Relaxed structures: Pnma Sr3GeO(100) on P2/c MgWO4(110)

1 cell of Sr3GeO(100) on 2 of MgWO4(110), with [001] along [1-10]; the film is strained by +2.8% and −2.5% in the plane and +0.0% along its normal. The learned potential PET-MAD placed the film on the substrate, for up to three pairs of terminations. DFT then relaxed up to 6 Å on each side of the interface, with the rest of the substrate held and the rest of the film rigid, and the same atoms of each slab alone.

The interface (14 Ge, 24 Mg, 110 O, 42 Sr and 24 W atoms), relaxed in r2SCAN+rVV10:
214
Lattice="-0.0356 7.3233 0 -9.8153 0 0 0 0 60.48" pbc="T T F"
O -6.195 5.766 6.977
O -1.287 5.766 6.977
O -5.675 1.623 7.065
O -0.767 1.623 7.065
Mg -5.922 3.64 7.636
Mg -1.015 3.64 7.636
W -6.194 0.046 7.784
W -1.287 0.046 7.784
O -7.866 0.399 8.174
O -2.958 0.399 8.174
O -9.114 4.314 8.276
O -4.206 4.314 8.276
O -5.393 7.082 9.347
O -0.485 7.082 9.347
O -6.899 3.335 9.379
O -1.992 3.335 9.379
W -8.479 4.274 9.921
W -3.571 4.274 9.921
Mg -8.534 0.541 10.044
Mg -3.627 0.541 10.044
O -9.391 2.377 10.213
O -4.483 2.377 10.213
O -7.771 5.898 10.181
O -2.863 5.898 10.181
O -6.806 1.111 11.048
O -1.898 1.111 11.048
O -5.141 4.605 10.962
O -0.233 4.605 10.962
Mg -6.077 6.408 11.21
Mg -1.169 6.408 11.21
W -6.03 2.708 11.268
W -1.123 2.708 11.268
O -7.58 3.671 11.759
O -2.672 3.671 11.759
O -9.251 0.013 11.931
O -4.343 0.013 11.931
O -5.31 2.607 12.904
O -0.402 2.607 12.904
O -6.983 6.281 13.041
O -2.075 6.281 13.041
Mg -8.517 3.538 13.597
Mg -3.61 3.538 13.597
W -8.535 7.255 13.552
W -3.627 7.255 13.552
O -7.763 1.552 13.774
O -2.856 1.552 13.774
O -9.437 5.346 13.811
O -4.529 5.346 13.811
O -5.144 0.247 14.606
O -0.236 0.247 14.606
O -6.817 4.041 14.643
O -1.909 4.041 14.643
Mg -6.063 2.055 14.82
Mg -1.156 2.055 14.82
W -6.081 5.661 14.865
W -1.173 5.661 14.865
O -7.633 6.636 15.376
O -2.726 6.636 15.376
O -9.271 2.985 15.513
O -4.363 2.985 15.513
O -5.345 5.57 16.498
O -0.437 5.57 16.498
O -6.983 1.92 16.635
O -2.075 1.92 16.635
W -8.535 2.894 17.146
W -3.627 2.894 17.146
Mg -8.553 6.501 17.191
Mg -3.645 6.501 17.191
O -9.437 0.985 17.405
O -4.529 0.985 17.405
O -7.799 4.515 17.368
O -2.891 4.515 17.368
O -5.18 3.209 18.2
O -0.272 3.209 18.2
O -6.853 7.003 18.237
O -1.945 7.003 18.237
Mg -6.099 5.017 18.414
Mg -1.191 5.017 18.414
W -6.081 1.3 18.459
W -1.173 1.3 18.459
O -7.633 2.275 18.97
O -2.726 2.275 18.97
O -9.306 5.948 19.107
O -4.399 5.948 19.107
O -5.345 1.209 20.093
O -0.437 1.209 20.093
O -7.018 4.882 20.23
O -2.111 4.882 20.23
W -8.571 5.857 20.74
W -3.663 5.857 20.74
Mg -8.553 2.14 20.786
Mg -3.645 2.14 20.786
O -7.799 0.154 20.962
O -2.891 0.154 20.962
O -9.472 3.948 21
O -4.564 3.948 21
O -6.853 2.642 21.832
O -1.945 2.642 21.832
O -5.215 6.172 21.794
O -0.308 6.172 21.794
Mg -6.099 0.657 22.008
Mg -1.191 0.657 22.008
W -6.117 4.263 22.054
W -1.209 4.263 22.054
O -7.669 5.237 22.564
O -2.761 5.237 22.564
O -9.306 1.587 22.701
O -4.399 1.587 22.701
O -5.366 4.196 23.678
O -0.452 4.199 23.676
O -7.055 0.46 23.904
O -2.151 0.459 23.907
W -8.591 1.451 24.339
W -3.687 1.452 24.341
Mg -8.572 5.17 24.347
Mg -3.672 5.172 24.342
O -7.831 3.066 24.572
O -2.921 3.066 24.571
O -9.555 6.917 24.667
O -4.646 6.922 24.673
O -5.224 1.802 25.423
O -0.316 1.797 25.419
Mg -6.056 3.61 25.471
Mg -1.136 3.608 25.457
O -6.952 5.594 25.657
O -2.055 5.591 25.664
W -6.175 7.267 25.805
W -1.258 7.267 25.802
O -9.349 4.594 26.169
O -4.447 4.588 26.166
O -7.686 0.868 26.313
O -2.772 0.874 26.318
O -6.731 3.435 27.335
O -1.804 3.438 27.315
O -5.421 7.268 27.411
O -0.506 7.258 27.405
W -8.193 4.456 27.525
W -3.254 4.477 27.489
Mg -8.58 0.398 28.332
Mg -3.656 0.424 28.265
O -2.933 5.963 28.417
O -7.856 5.931 28.454
O -9.029 3.5 28.755
O -4.064 3.536 28.753
Sr -6.114 2.483 29.588
Sr -1.295 2.497 29.593
Sr -3.756 5.001 30.777
Sr -8.657 4.701 30.925
Ge -8.622 1.037 31.045
Ge -3.716 0.984 31.081
O -6.18 4.46 31.071
O -1.339 4.466 31.073
Sr -6.32 6.647 32.376
Sr -1.19 6.652 32.368
Sr -5.989 3.023 32.969
Sr -1.509 3.027 32.97
Sr -3.725 0.521 34.44
Sr -8.638 1.245 34.394
Ge -8.657 4.543 34.443
O -6.167 0.902 34.471
O -1.286 0.904 34.47
Ge -3.749 4.644 34.627
Sr -6.494 6.245 36.074
Sr -1.01 6.243 36.067
Sr -5.901 2.583 36.4
Sr -1.569 2.584 36.397
Ge -8.638 0.944 37.909
O -6.2 4.588 38.013
O -1.294 4.591 38.014
Sr -3.747 5.026 37.97
Ge -3.73 0.913 38.116
Sr -8.658 4.153 38.059
Sr -6.507 6.593 39.629
Sr -1.022 6.597 39.627
Sr -5.908 2.932 39.956
Sr -1.579 2.934 39.958
Sr -3.732 0.491 41.526
Ge -8.651 4.573 41.467
O -6.185 0.928 41.572
O -1.276 0.928 41.57
Sr -8.637 1.363 41.616
Ge -3.744 4.604 41.676
Sr -6.494 6.245 43.189
Sr -1.01 6.243 43.182
Sr -5.901 2.583 43.515
Sr -1.569 2.584 43.512
Ge -8.638 0.944 45.024
O -6.2 4.588 45.128
O -1.294 4.591 45.129
Sr -3.747 5.026 45.085
Ge -3.73 0.913 45.231
Sr -8.658 4.153 45.174
Sr -6.507 6.593 46.744
Sr -1.022 6.597 46.742
Sr -5.908 2.932 47.071
Sr -1.579 2.934 47.073
Ge -8.658 4.544 48.513
Sr -3.731 0.536 48.688
O -6.197 0.941 48.66
O -1.268 0.942 48.659
Sr -8.642 1.373 48.669
Ge -3.75 4.547 48.82
Sr -6.497 6.181 50.194
Sr -1.019 6.181 50.193
Sr -5.997 2.542 50.745
Sr -1.479 2.546 50.744
Ge -8.635 0.907 51.972
Ge -3.727 0.689 52.067
Sr -3.749 4.76 52.201
O -6.282 4.853 52.265
O -1.216 4.851 52.264
Sr -8.654 4.152 52.524
Sr -6.302 6.98 53.531
Sr -1.21 6.981 53.533

The strained slab of Pnma Sr3GeO(100) alone (14 Ge, 14 O and 42 Sr atoms), relaxed in r2SCAN+rVV10:
70
Lattice="-0.0356 7.3233 0 -9.8153 0 0 0 0 38.4" pbc="T T F"
Sr -6.127 2.132 7.229
Sr -1.365 2.14 7.23
Sr -3.757 4.929 8.333
O -6.138 4.261 8.513
O -1.365 4.266 8.515
Sr -8.656 4.412 8.568
Ge -8.648 1.118 8.732
Ge -3.74 0.915 8.79
Sr -1.135 6.559 10.046
Sr -6.396 6.566 10.051
Sr -5.941 2.938 10.565
Sr -1.548 2.936 10.565
Ge -8.66 4.572 11.942
Sr -3.732 0.456 12.111
O -6.18 0.855 12.111
O -1.288 0.855 12.111
Sr -8.644 1.255 12.09
Ge -3.75 4.603 12.208
Sr -6.499 6.198 13.702
Sr -1.016 6.195 13.695
Sr -5.907 2.536 14.028
Sr -1.574 2.536 14.025
Ge -8.644 0.897 15.537
O -6.205 4.54 15.641
O -1.3 4.544 15.642
Sr -3.753 4.978 15.598
Ge -3.736 0.865 15.744
Sr -8.663 4.106 15.687
Sr -6.512 6.546 17.257
Sr -1.028 6.549 17.255
Sr -5.913 2.884 17.584
Sr -1.584 2.886 17.586
Ge -8.657 4.525 19.095
Sr -3.738 0.443 19.154
O -6.191 0.881 19.2
O -1.281 0.88 19.198
Sr -8.642 1.316 19.244
Ge -3.75 4.556 19.304
Sr -6.499 6.198 20.817
Sr -1.016 6.195 20.81
Sr -5.907 2.536 21.143
Sr -1.574 2.536 21.14
Ge -8.644 0.897 22.652
Sr -3.753 4.978 22.713
Sr -8.663 4.106 22.802
O -6.205 4.54 22.756
O -1.3 4.544 22.757
Ge -3.736 0.865 22.859
Sr -6.512 6.546 24.372
Sr -1.028 6.549 24.37
Sr -5.913 2.884 24.699
Sr -1.584 2.886 24.701
Ge -8.663 4.497 26.14
Sr -3.736 0.488 26.317
O -6.202 0.894 26.288
O -1.274 0.895 26.287
Sr -8.647 1.325 26.297
Ge -3.755 4.5 26.448
Sr -6.503 6.133 27.823
Sr -1.024 6.133 27.821
Sr -6.002 2.494 28.373
Sr -1.484 2.498 28.372
Ge -8.641 0.86 29.6
Ge -3.732 0.642 29.695
Sr -3.754 4.713 29.829
O -6.288 4.805 29.893
O -1.222 4.803 29.892
Sr -8.659 4.104 30.152
Sr -6.308 6.933 31.158
Sr -1.215 6.934 31.161

The interface (14 Ge, 24 Mg, 110 O, 42 Sr and 24 W atoms), relaxed in r2SCAN+rVV10:
214
Lattice="-0.0356 7.3233 0 -9.8153 0 0 0 0 61.44" pbc="T T F"
O -9.12 4.562 6.946
O -4.212 4.562 6.946
O -6.928 3.343 8.184
O -2.021 3.343 8.184
W -8.438 4.323 8.479
W -3.53 4.323 8.479
O -7.752 6.041 8.835
O -2.844 6.041 8.835
O -9.291 2.422 8.887
O -4.383 2.422 8.887
Mg -8.338 0.68 9.045
Mg -3.431 0.68 9.045
O -6.551 1.077 9.699
O -1.643 1.077 9.699
O -5.103 4.629 9.663
O -0.196 4.629 9.663
W -5.972 2.811 9.981
W -1.065 2.811 9.981
Mg -6.131 6.301 10.073
Mg -1.224 6.301 10.073
O -7.484 3.688 10.586
O -2.576 3.688 10.586
O -9.265 7.303 10.699
O -4.357 7.303 10.699
O -5.254 2.617 11.629
O -0.347 2.617 11.629
O -6.997 6.275 11.847
O -2.089 6.275 11.847
Mg -8.494 3.545 12.328
Mg -3.587 3.545 12.328
W -8.544 7.258 12.35
W -3.636 7.258 12.35
O -7.75 1.538 12.536
O -2.843 1.538 12.536
O -9.45 5.347 12.592
O -4.543 5.347 12.592
O -5.144 0.247 13.387
O -0.236 0.247 13.387
O -6.817 4.041 13.425
O -1.909 4.041 13.425
Mg -6.063 2.055 13.601
Mg -1.156 2.055 13.601
W -6.081 5.661 13.647
W -1.173 5.661 13.647
O -7.633 6.636 14.157
O -2.726 6.636 14.157
O -9.271 2.985 14.294
O -4.363 2.985 14.294
O -5.345 5.57 15.28
O -0.437 5.57 15.28
O -6.983 1.92 15.417
O -2.075 1.92 15.417
W -8.535 2.894 15.927
W -3.627 2.894 15.927
Mg -8.553 6.501 15.973
Mg -3.645 6.501 15.973
O -7.799 4.515 16.15
O -2.891 4.515 16.15
O -9.437 0.985 16.187
O -4.529 0.985 16.187
O -5.18 3.209 16.981
O -0.272 3.209 16.981
O -6.853 7.003 17.019
O -1.945 7.003 17.019
W -6.081 1.3 17.241
W -1.173 1.3 17.241
Mg -6.099 5.017 17.195
Mg -1.191 5.017 17.195
O -7.633 2.275 17.752
O -2.726 2.275 17.752
O -9.306 5.948 17.889
O -4.399 5.948 17.889
O -5.345 1.209 18.874
O -0.437 1.209 18.874
O -7.018 4.882 19.011
O -2.111 4.882 19.011
W -8.571 5.857 19.522
W -3.663 5.857 19.522
Mg -8.553 2.14 19.567
Mg -3.645 2.14 19.567
O -7.799 0.154 19.744
O -2.891 0.154 19.744
O -9.472 3.948 19.781
O -4.564 3.948 19.781
O -6.853 2.642 20.613
O -1.945 2.642 20.613
O -5.215 6.172 20.576
O -0.308 6.172 20.576
Mg -6.099 0.657 20.79
Mg -1.191 0.657 20.79
W -6.117 4.263 20.835
W -1.209 4.263 20.835
O -7.669 5.237 21.346
O -2.761 5.237 21.346
O -9.306 1.587 21.483
O -4.399 1.587 21.483
O -5.381 4.172 22.468
O -0.473 4.172 22.468
O -7.018 0.521 22.605
O -2.111 0.521 22.605
W -8.571 1.496 23.116
W -3.663 1.496 23.116
Mg -8.588 5.102 23.162
Mg -3.681 5.102 23.162
O -7.835 3.117 23.338
O -2.927 3.117 23.338
O -9.508 6.91 23.376
O -4.6 6.91 23.376
O -5.199 1.806 24.197
O -0.29 1.805 24.202
O -6.9 5.608 24.24
O -1.993 5.608 24.239
Mg -6.156 3.61 24.4
Mg -1.249 3.607 24.4
W -6.144 7.223 24.422
W -1.237 7.222 24.423
O -7.655 0.893 24.919
O -2.746 0.896 24.919
O -9.385 4.55 25.113
O -4.479 4.557 25.121
O -5.461 7.154 26.11
O -0.569 7.157 26.117
O -7.116 3.477 26.223
O -2.204 3.481 26.232
Mg -8.59 0.801 26.628
Mg -3.67 0.801 26.631
W -8.692 4.422 26.76
W -3.761 4.423 26.759
O -4.651 2.532 27.037
O -9.566 2.53 27.056
O -8.074 6.13 27.061
O -3.153 6.128 27.067
O -6.984 1.155 27.902
O -2.075 1.164 27.919
O -5.287 4.767 27.928
O -0.39 4.767 27.933
Mg -6.327 6.507 27.87
Mg -1.411 6.517 27.899
W -6.249 2.826 28.058
W -1.335 2.829 28.109
O -7.727 3.869 28.548
O -2.821 3.866 28.568
O -5.604 2.677 29.7
O -0.674 2.681 29.739
Sr -8.89 4.485 30.597
Sr -4.103 4.495 30.573
Sr -6.37 1.947 31.87
Sr -1.474 2.352 32.04
O -8.759 2.507 32.237
O -3.938 2.506 32.241
Ge -1.538 5.836 32.224
Ge -6.434 5.959 32.264
Sr -8.961 0.354 33.518
Sr -3.794 0.363 33.537
Sr -8.596 3.992 34.072
Sr -4.145 4.007 34.061
Ge -1.465 2.473 35.595
Sr -1.486 5.755 35.596
O -8.84 6.114 35.644
O -3.956 6.116 35.648
Sr -6.4 6.491 35.623
Ge -6.371 2.378 35.801
Sr -9.115 0.775 37.218
Sr -3.631 0.773 37.224
Sr -8.556 4.434 37.548
Sr -4.224 4.434 37.551
Sr -6.378 1.992 39.12
Ge -1.487 6.074 39.06
O -8.831 2.427 39.165
O -3.925 2.43 39.164
Sr -1.467 2.865 39.209
Ge -6.395 6.105 39.266
Sr -9.103 0.421 40.777
Sr -3.618 0.425 40.779
Sr -8.546 4.084 41.109
Sr -4.217 4.086 41.107
Ge -1.474 2.445 42.617
O -8.849 6.09 42.721
O -3.94 6.09 42.723
Sr -6.393 6.527 42.677
Ge -6.381 2.414 42.826
Sr -1.488 5.655 42.766
Sr -9.115 0.775 44.333
Sr -3.631 0.773 44.339
Sr -8.556 4.434 44.663
Sr -4.224 4.434 44.666
Sr -6.378 1.992 46.235
Ge -1.487 6.074 46.175
O -8.831 2.427 46.28
O -3.925 2.43 46.279
Sr -1.467 2.865 46.325
Ge -6.395 6.105 46.381
Sr -9.103 0.421 47.892
Sr -3.618 0.425 47.894
Sr -8.546 4.084 48.224
Sr -4.217 4.086 48.222
Ge -1.467 2.474 49.663
Sr -1.483 5.646 49.82
O -8.857 6.076 49.81
O -3.928 6.077 49.811
Sr -6.394 6.482 49.839
Ge -6.375 2.471 49.971
Sr -9.106 0.837 51.344
Sr -3.628 0.837 51.345
Sr -8.646 4.472 51.895
Sr -4.128 4.476 51.896
Ge -1.49 6.111 53.123
Ge -6.398 6.329 53.218
O -8.909 2.167 53.415
O -3.843 2.165 53.416
Sr -6.376 2.258 53.352
Sr -1.471 2.866 53.675
Sr -8.915 0.037 54.684
Sr -3.822 0.038 54.681

The interface (14 Ge, 24 Mg, 110 O, 42 Sr and 24 W atoms), relaxed in r2SCAN+rVV10:
214
Lattice="-0.0356 7.3233 0 -9.8153 0 0 0 0 60.48" pbc="T T F"
O -6.195 5.766 7.004
O -1.287 5.766 7.004
O -5.675 1.623 7.091
O -0.767 1.623 7.091
Mg -5.922 3.64 7.663
Mg -1.015 3.64 7.663
W -6.194 0.046 7.811
W -1.287 0.046 7.811
O -7.866 0.399 8.201
O -2.958 0.399 8.201
O -9.114 4.314 8.303
O -4.206 4.314 8.303
O -6.899 3.335 9.406
O -1.992 3.335 9.406
O -5.393 7.082 9.374
O -0.485 7.082 9.374
W -8.479 4.274 9.948
W -3.571 4.274 9.948
Mg -8.534 0.541 10.071
Mg -3.627 0.541 10.071
O -9.391 2.377 10.24
O -4.483 2.377 10.24
O -7.771 5.898 10.208
O -2.863 5.898 10.208
O -5.141 4.605 10.989
O -0.233 4.605 10.989
O -6.806 1.111 11.075
O -1.898 1.111 11.075
Mg -6.077 6.408 11.237
Mg -1.169 6.408 11.237
W -6.03 2.708 11.295
W -1.123 2.708 11.295
O -7.58 3.671 11.786
O -2.672 3.671 11.786
O -9.251 0.013 11.958
O -4.343 0.013 11.958
O -5.31 2.607 12.931
O -0.402 2.607 12.931
O -6.983 6.281 13.068
O -2.075 6.281 13.068
Mg -8.517 3.538 13.624
Mg -3.61 3.538 13.624
W -8.535 7.255 13.578
W -3.627 7.255 13.578
O -7.763 1.552 13.801
O -2.856 1.552 13.801
O -9.437 5.346 13.838
O -4.529 5.346 13.838
O -5.144 0.247 14.632
O -0.236 0.247 14.632
O -6.817 4.041 14.67
O -1.909 4.041 14.67
Mg -6.063 2.055 14.846
Mg -1.156 2.055 14.846
W -6.081 5.661 14.892
W -1.173 5.661 14.892
O -7.633 6.636 15.403
O -2.726 6.636 15.403
O -9.271 2.985 15.54
O -4.363 2.985 15.54
O -5.345 5.57 16.525
O -0.437 5.57 16.525
O -6.983 1.92 16.662
O -2.075 1.92 16.662
W -8.535 2.894 17.173
W -3.627 2.894 17.173
Mg -8.553 6.501 17.218
Mg -3.645 6.501 17.218
O -9.437 0.985 17.432
O -4.529 0.985 17.432
O -7.799 4.515 17.395
O -2.891 4.515 17.395
O -5.18 3.209 18.227
O -0.272 3.209 18.227
O -6.853 7.003 18.264
O -1.945 7.003 18.264
Mg -6.099 5.017 18.441
Mg -1.191 5.017 18.441
W -6.081 1.3 18.486
W -1.173 1.3 18.486
O -7.633 2.275 18.997
O -2.726 2.275 18.997
O -9.306 5.948 19.134
O -4.399 5.948 19.134
O -5.345 1.209 20.119
O -0.437 1.209 20.119
O -7.018 4.882 20.256
O -2.111 4.882 20.256
Mg -8.553 2.14 20.813
Mg -3.645 2.14 20.813
W -8.571 5.857 20.767
W -3.663 5.857 20.767
O -7.799 0.154 20.989
O -2.891 0.154 20.989
O -9.472 3.948 21.027
O -4.564 3.948 21.027
O -5.215 6.172 21.821
O -0.308 6.172 21.821
O -6.853 2.642 21.858
O -1.945 2.642 21.858
Mg -6.099 0.657 22.035
Mg -1.191 0.657 22.035
W -6.117 4.263 22.081
W -1.209 4.263 22.081
O -7.669 5.237 22.591
O -2.761 5.237 22.591
O -9.306 1.587 22.728
O -4.399 1.587 22.728
O -5.423 4.184 23.734
O -0.49 4.171 23.73
O -2.146 0.504 23.83
O -7.042 0.544 23.851
Mg -8.607 5.102 24.308
W -3.716 1.548 24.383
W -8.603 1.57 24.379
Mg -3.717 5.053 24.469
O -2.928 3.128 24.636
O -9.524 6.872 24.616
O -7.88 3.185 24.653
O -4.651 6.886 24.668
O -5.259 1.844 25.4
O -0.34 1.8 25.407
O -1.997 5.532 25.468
O -7.06 5.602 25.513
W -1.302 7.175 25.54
W -6.236 7.194 25.607
Mg -6.182 3.696 25.766
Mg -1.275 3.573 25.871
O -7.745 0.916 26.104
O -2.797 0.882 26.09
O -4.533 4.583 26.445
O -9.503 4.098 27.002
O -0.773 7.169 27.278
O -5.754 7.301 27.335
Mg -3.805 0.372 27.609
Mg -8.723 0.36 27.66
O -2.13 3.817 27.75
O -6.649 3.848 27.868
O -4.204 2.268 28.055
W -3.849 4.077 28.094
W -8.376 4.042 28.404
O -8.504 2.046 28.627
O -3.557 6.017 28.553
O -8.499 5.931 28.652
Sr -1.228 5.608 29.203
Sr -6.167 1.841 29.256
Sr -8.855 0.509 30.829
Ge -4.127 3.787 30.843
Sr -4.019 6.857 30.846
O -6.392 0.224 31.035
Ge -8.945 3.852 31.017
O -1.513 7.311 30.958
Sr -1.824 2.132 32.143
Sr -6.706 5.583 32.485
Sr -6.077 1.887 32.683
Sr -1.254 5.845 32.847
Ge -3.92 0.042 34.335
Sr -8.911 3.343 34.255
O -1.534 3.766 34.34
O -6.441 3.746 34.377
Sr -3.98 4.204 34.367
Ge -8.795 0.14 34.459
Sr -6.134 1.777 35.952
Sr -1.802 1.779 35.959
Sr -6.728 5.441 36.282
Sr -1.245 5.441 36.285
Ge -3.982 3.801 37.794
O -6.418 0.125 37.899
O -1.508 0.122 37.898
Sr -8.871 0.56 37.854
Sr -4.002 7.011 37.944
Ge -8.89 3.77 38.001
Sr -6.146 2.131 39.512
Sr -1.815 2.127 39.514
Sr -6.738 5.791 39.843
Sr -1.252 5.789 39.841
Ge -3.96 0.107 41.352
Sr -8.892 3.348 41.411
O -6.435 3.785 41.455
O -1.529 3.786 41.457
Sr -3.981 4.221 41.501
Ge -8.868 0.138 41.56
Sr -6.134 1.777 43.067
Sr -1.802 1.779 43.074
Sr -6.728 5.441 43.397
Sr -1.245 5.441 43.4
Ge -3.982 3.801 44.909
O -6.418 0.125 45.014
O -1.508 0.122 45.013
Sr -8.871 0.56 44.969
Ge -8.89 3.77 45.116
Sr -4.002 7.011 45.059
Sr -6.146 2.131 46.627
Sr -1.815 2.127 46.629
Sr -6.738 5.791 46.958
Sr -1.252 5.789 46.956
Ge -4.016 0.125 48.501
Sr -8.891 3.361 48.525
O -6.425 3.788 48.529
O -1.523 3.821 48.538
Sr -3.964 4.201 48.583
Ge -8.901 0.134 48.679
Sr -1.731 1.772 50.11
Sr -6.692 5.648 50.26
Sr -6.206 1.987 50.39
Sr -1.294 5.476 50.611
Ge -8.85 3.618 51.891
Ge -3.962 3.843 51.886
O -1.528 0.526 52.214
Sr -8.815 0.371 52.312
O -6.464 6.908 52.3
Sr -3.987 7.178 52.306
Sr -1.583 2.681 53.419
Sr -6.494 4.738 53.482

The strained slab of Pnma Sr3GeO(100) alone (14 Ge, 14 O and 42 Sr atoms), relaxed in r2SCAN+rVV10:
70
Lattice="-0.0356 7.3233 0 -9.8153 0 0 0 0 38.4" pbc="T T F"
Sr -6.372 2.81 7.162
Sr -1.468 4.904 7.228
Sr -8.883 0.363 8.404
O -6.416 0.649 8.367
Sr -4.071 7.2 8.388
O -1.54 7.053 8.466
Ge -8.901 3.722 8.779
Ge -4.015 3.943 8.773
Sr -1.753 2.056 10.034
Sr -6.668 5.578 10.279
Sr -6.211 1.905 10.396
Sr -1.351 5.78 10.542
Ge -3.952 0.086 11.965
Ge -8.828 0.12 12.114
Sr -8.919 3.368 12.077
O -1.542 3.729 12.122
O -6.457 3.774 12.127
Sr -3.99 4.171 12.127
Sr -6.145 1.764 13.696
Sr -1.813 1.766 13.702
Sr -6.739 5.428 14.026
Sr -1.256 5.428 14.029
Ge -3.994 3.789 15.538
O -6.429 0.113 15.643
O -1.52 0.109 15.642
Sr -8.882 0.547 15.598
Ge -8.901 3.757 15.744
Sr -4.013 6.998 15.687
Sr -6.157 2.118 17.255
Sr -1.827 2.115 17.257
Sr -6.749 5.778 17.587
Sr -1.263 5.777 17.585
Ge -3.971 0.094 19.095
Sr -8.903 3.336 19.155
O -6.446 3.773 19.199
O -1.54 3.773 19.201
Sr -3.992 4.208 19.244
Ge -8.879 0.125 19.304
Sr -6.145 1.764 20.811
Sr -1.813 1.766 20.817
Sr -6.739 5.428 21.141
Sr -1.256 5.428 21.144
Sr -8.882 0.547 22.713
Ge -3.994 3.789 22.653
O -6.429 0.113 22.758
O -1.52 0.109 22.757
Sr -4.013 6.998 22.802
Ge -8.901 3.757 22.859
Sr -6.157 2.118 24.37
Sr -1.827 2.115 24.372
Sr -6.749 5.778 24.702
Sr -1.263 5.777 24.7
Ge -4.027 0.113 26.244
Sr -8.902 3.349 26.269
O -6.436 3.776 26.273
O -1.534 3.809 26.282
Sr -3.975 4.188 26.327
Ge -8.912 0.121 26.423
Sr -1.742 1.76 27.854
Sr -6.703 5.635 28.003
Sr -6.217 1.974 28.134
Sr -1.305 5.463 28.355
Ge -8.861 3.606 29.635
Ge -3.973 3.831 29.629
O -1.539 0.514 29.958
O -6.475 6.895 30.044
Sr -8.826 0.358 30.055
Sr -3.998 7.165 30.05
Sr -1.594 2.668 31.162
Sr -6.505 4.726 31.225
